Relaxed structures: Fm-3m Al(111) on P6/mmm YbSi2(10-11)

12 cells of Al(111) on 4 of YbSi2(10-11), with [10-1] along [2-1-1-3]; the film is strained by +3.8% and +1.8% in the plane and −2.0% along its normal. The learned potential PET-MAD placed the film on the substrate, for up to three pairs of terminations. DFT then relaxed up to 6 Å on each side of the interface, with the rest of the substrate held and the rest of the film rigid, and the same atoms of each slab alone.

The interface (Al72Si40Yb20), relaxed in r2SCAN+rVV10:
132
Lattice="1.9981 5.4352 0 -13.9863 5.4352 0 0 0 38.4" pbc="T T F"
Si -9.992 4.422 6.505
Si -5.996 4.422 6.505
Si -2 4.422 6.505
Si -11.99 9.857 6.505
Yb -3.998 2.106 7.109
Yb -0.002 2.106 7.109
Yb -9.992 7.541 7.109
Yb -5.996 7.541 7.109
Si -11.987 5.156 7.479
Si -7.991 5.156 7.479
Si -3.995 5.156 7.479
Si 0.001 5.156 7.479
Si -1.999 1.137 9.323
Si -11.989 6.573 9.323
Si -7.993 6.573 9.323
Si -3.997 6.573 9.323
Yb -9.99 4.264 9.78
Yb -5.994 4.264 9.78
Yb -1.998 4.264 9.78
Yb -11.988 9.699 9.78
Si -3.995 1.916 10.199
Si 0.001 1.916 10.199
Si -9.989 7.351 10.199
Si -5.993 7.351 10.199
Si -7.992 3.378 12.013
Si -3.996 3.378 12.013
Si 0 3.378 12.013
Si -9.99 8.814 12.013
Yb -1.998 1.028 12.458
Yb -11.988 6.463 12.458
Yb -7.992 6.463 12.458
Yb -3.996 6.463 12.458
Si -9.99 4.113 12.903
Si -5.994 4.113 12.903
Si -1.998 4.113 12.903
Si -11.988 9.548 12.903
Si -0.022 0.259 14.577
Si -9.948 5.661 14.614
Si -5.976 5.697 14.623
Si -2.017 5.688 14.591
Yb -3.974 3.349 15.056
Yb -0.033 3.295 15.056
Yb -7.978 3.358 15.092
Yb -9.983 8.694 15.06
Si -2.018 0.935 15.518
Si -11.985 6.265 15.525
Si -7.97 6.463 15.547
Si -3.979 6.5 15.503
Si -12.043 7.904 17.127
Si -5.934 2.628 17.221
Si -2.023 2.464 17.274
Si -7.896 7.932 17.375
Yb 1.932 5.43 17.607
Yb -10.005 5.538 17.644
Yb -1.983 5.598 17.621
Yb -5.877 5.777 17.641
Si -3.948 3.492 18.213
Si -10.043 8.536 18.191
Si -0.007 3.05 18.337
Si -7.836 3.573 18.335
Al -8.152 7.077 20.079
Al -1.746 3.342 20.331
Al -3.648 5.333 20.271
Al -10.932 7.001 20.274
Al -10.01 9.862 20.298
Al 0.195 1.198 20.372
Al -4.569 2.47 20.402
Al 1.27 3.877 20.4
Al -9.247 4.46 20.423
Al -6.391 4.8 20.424
Al -0.576 5.978 20.367
Al -5.395 7.508 20.365
Al -9.665 7.873 22.526
Al -1.349 1.566 22.64
Al -3.254 3.756 22.608
Al -0.372 4.264 22.602
Al -7.898 5.541 22.616
Al -12.497 7.452 22.627
Al -6.894 8.212 22.592
Al -6.071 3.248 22.654
Al -10.718 5.17 22.651
Al -5.053 5.964 22.662
Al -2.215 6.431 22.65
Al -11.5 10.169 22.669
Al -2.935 2.119 24.915
Al -0.105 2.572 24.915
Al -7.597 3.931 24.915
Al -4.767 4.384 24.915
Al -1.936 4.837 24.915
Al 0.894 5.29 24.915
Al -12.26 5.743 24.915
Al -9.429 6.196 24.915
Al -6.598 6.649 24.915
Al -3.768 7.102 24.915
Al -11.261 8.46 24.915
Al -8.43 8.913 24.915
Al 0.173 0.911 27.166
Al -4.489 2.723 27.166
Al -1.659 3.176 27.166
Al 1.172 3.629 27.166
Al -9.152 4.535 27.166
Al -6.321 4.988 27.166
Al -3.49 5.441 27.166
Al -0.66 5.894 27.166
Al -10.983 6.8 27.166
Al -8.152 7.253 27.166
Al -5.322 7.705 27.166
Al -9.984 9.517 27.166
Al -1.378 1.525 29.411
Al -6.04 3.337 29.411
Al -3.21 3.789 29.411
Al -0.379 4.242 29.411
Al -10.702 5.148 29.411
Al -7.872 5.601 29.411
Al -5.041 6.054 29.411
Al -2.211 6.507 29.411
Al -12.534 7.413 29.411
Al -9.703 7.866 29.411
Al -6.873 8.319 29.411
Al -11.535 10.13 29.411
Al -2.935 2.139 31.691
Al -0.104 2.592 31.691
Al -7.597 3.951 31.691
Al -4.766 4.404 31.691
Al -1.936 4.857 31.691
Al 0.895 5.31 31.691
Al -12.259 5.763 31.691
Al -9.428 6.216 31.691
Al -6.598 6.669 31.691
Al -3.767 7.121 31.691
Al -11.26 8.48 31.691
Al -8.429 8.933 31.691

The strained slab of Fm-3m Al(111) alone (Al72), relaxed in r2SCAN+rVV10:
72
Lattice="1.9981 5.4352 0 -13.9863 5.4352 0 0 0 25.6" pbc="T T F"
Al 0.169 0.736 7.102
Al -4.494 2.547 7.102
Al -1.663 3 7.102
Al 1.168 3.453 7.102
Al -9.156 4.359 7.102
Al -6.325 4.812 7.102
Al -3.494 5.265 7.102
Al -0.664 5.718 7.102
Al -10.987 6.624 7.102
Al -8.157 7.077 7.102
Al -5.326 7.529 7.102
Al -9.988 9.341 7.102
Al -1.384 1.352 9.395
Al -6.046 3.164 9.395
Al -3.216 3.617 9.395
Al -0.385 4.07 9.395
Al -10.708 4.976 9.395
Al -7.878 5.429 9.395
Al -5.047 5.881 9.395
Al -2.217 6.335 9.395
Al -12.54 7.24 9.395
Al -9.709 7.693 9.395
Al -6.879 8.146 9.395
Al -11.541 9.958 9.395
Al -2.934 1.97 11.674
Al -0.104 2.423 11.674
Al -7.597 3.782 11.674
Al -4.766 4.235 11.674
Al -1.935 4.688 11.674
Al 0.895 5.14 11.674
Al -12.259 5.593 11.674
Al -9.428 6.046 11.674
Al -6.598 6.499 11.674
Al -3.767 6.952 11.674
Al -11.26 8.311 11.674
Al -8.429 8.764 11.674
Al 0.174 0.762 13.925
Al -4.489 2.574 13.925
Al -1.658 3.027 13.925
Al 1.173 3.48 13.925
Al -9.151 4.386 13.925
Al -6.32 4.839 13.925
Al -3.49 5.291 13.925
Al -0.659 5.744 13.925
Al -10.982 6.65 13.925
Al -8.152 7.103 13.925
Al -5.321 7.556 13.925
Al -9.983 9.368 13.925
Al -1.377 1.375 16.17
Al -6.039 3.187 16.17
Al -3.209 3.64 16.17
Al -0.378 4.093 16.17
Al -10.701 4.999 16.17
Al -7.871 5.452 16.17
Al -5.04 5.905 16.17
Al -2.21 6.358 16.17
Al -12.533 7.264 16.17
Al -9.703 7.716 16.17
Al -6.872 8.169 16.17
Al -11.534 9.981 16.17
Al -2.934 1.99 18.45
Al -0.103 2.443 18.45
Al -7.596 3.802 18.45
Al -4.765 4.255 18.45
Al -1.935 4.708 18.45
Al 0.896 5.16 18.45
Al -12.258 5.613 18.45
Al -9.428 6.066 18.45
Al -6.597 6.519 18.45
Al -3.766 6.972 18.45
Al -11.259 8.331 18.45
Al -8.428 8.784 18.45
